Relaxed structures: Si/Si0.21875Ge0.71875Sn0.0625 on Ge0.99Sn0.01(001)

Each layer is strained to the substrate's lattice, and an alloy is one quasirandom cell.

Bulk Si0.21875Ge0.71875Sn0.0625, strained in its (001) plane (23 Ge, 7 Si and 2 Sn atoms), relaxed in r2SCAN+rVV10:
32
Lattice="8.003 0 0 0 8.003 0 0 0 11.3016" pbc="T T T"
Ge 4.012 0.042 0.728
Ge 7.995 0.045 0.722
Ge 0.021 3.956 0.688
Ge 3.981 3.961 0.693
Ge 2.005 0.041 2.123
Si 5.999 0.029 2.098
Ge 2.008 3.962 2.121
Ge 5.995 3.976 2.09
Ge 5.928 6.034 3.437
Ge 6.032 1.975 3.544
Ge 2.075 6.005 3.463
Ge 1.969 2 3.569
Ge 3.989 1.99 4.926
Ge 4.003 6.018 4.947
Si 0.013 2.013 4.957
Sn 7.999 5.993 4.98
Ge 3.987 3.977 6.336
Ge 3.983 0.031 6.39
Ge 0.021 0.136 6.437
Si 0.016 3.867 6.387
Si 5.998 0.112 7.716
Ge 6.023 3.882 7.695
Si 2.005 0.05 7.817
Ge 1.981 3.948 7.796
Sn 6.01 6.017 9.145
Si 1.986 1.972 9.205
Ge 6.018 1.974 9.197
Ge 1.99 6.031 9.165
Si 0.024 1.987 10.569
Ge 3.977 1.991 10.557
Ge 0.079 6.013 10.667
Ge 3.921 6.01 10.659

A superlattice of the two layers (36 Ge, 57 Si and 3 Sn atoms), relaxed in r2SCAN:
96
Lattice="8.003 0 0 0 8.003 0 0 0 32.7254" pbc="T T T"
Si 7.997 0.112 0.725
Si 7.991 3.886 0.716
Si 4.015 4.003 0.654
Si 4.009 7.999 0.661
Si 2.015 0.02 1.99
Si 5.989 0.018 2.003
Si 2.014 3.981 1.98
Si 5.99 3.982 2.002
Si 2.027 2.003 3.321
Si 5.977 2 3.331
Si 1.996 6 3.281
Si 6.007 6.002 3.294
Si 0.002 2.002 4.61
Si 0.003 6.002 4.608
Si 4 6.002 4.602
Si 4 2.002 4.653
Si 0.002 0 5.923
Si 0.002 4.003 5.924
Si 4.001 4.012 5.937
Si 4 7.994 5.936
Si 1.999 4.007 7.243
Si 6.005 4.007 7.241
Si 1.999 8 7.243
Si 6.005 8 7.241
Si 2.001 2.002 8.55
Si 6.003 2.003 8.551
Si 1.998 6.004 8.556
Si 6.006 6.003 8.557
Si 0.002 2.004 9.865
Si 4 2.003 9.864
Si 0.002 6.004 9.867
Si 4 6.004 9.866
Si 0.001 0 11.174
Si 4 0.002 11.176
Si 0.003 4.006 11.178
Si 3.998 4.004 11.18
Si 1.998 0 12.489
Si 6.005 0.001 12.483
Si 1.999 4.007 12.5
Si 6.004 4.006 12.484
Si 1.993 1.998 13.803
Si 6.01 2.004 13.787
Si 2.002 6.012 13.817
Si 6 6.005 13.798
Si 4.009 1.998 15.077
Si 7.995 2 15.118
Si 4.011 6.012 15.122
Si 7.993 6.01 15.112
Ge 4.008 3.979 16.44
Ge 4.036 0.031 16.468
Ge 7.997 4.01 16.469
Ge 7.968 8.002 16.487
Ge 2.01 0.016 17.855
Si 5.992 0.022 17.88
Ge 2.016 3.992 17.86
Ge 5.987 3.986 17.883
Ge 2.084 6.009 19.233
Ge 5.915 6.038 19.225
Ge 1.968 2 19.288
Ge 6.032 1.973 19.314
Si 0.022 2.012 20.706
Ge 3.977 1.988 20.676
Sn -0.001 5.993 20.743
Ge 3.997 6.021 20.73
Si 0.021 3.863 22.142
Ge 3.982 3.97 22.099
Ge 3.977 0.038 22.158
Ge 0.025 0.139 22.195
Si 6 0.114 23.475
Ge 6.026 3.877 23.45
Si 2.002 0.052 23.582
Ge 1.977 3.945 23.558
Ge 1.987 6.03 24.927
Sn 6.012 6.015 24.906
Si 1.982 1.97 24.966
Ge 6.021 1.971 24.957
Si 0.026 1.982 26.33
Ge 3.974 1.989 26.311
Ge 0.082 6.012 26.436
Ge 3.917 6.007 26.422
Ge 4.007 0.045 27.788
Ge 8 0.049 27.795
Ge 0.026 3.946 27.751
Ge 3.976 3.952 27.755
Ge 5.995 3.968 29.14
Ge 2.012 0.047 29.203
Si 5.993 0.031 29.152
Ge 2.009 3.944 29.194
Ge 2.083 5.996 30.518
Ge 5.923 6.028 30.471
Ge 6.028 1.973 30.601
Ge 1.976 1.997 30.678
Ge 4.019 1.996 32.034
Si 7.987 1.994 32.04
Ge 4.015 6.004 31.996
Sn 7.992 6.004 32.012
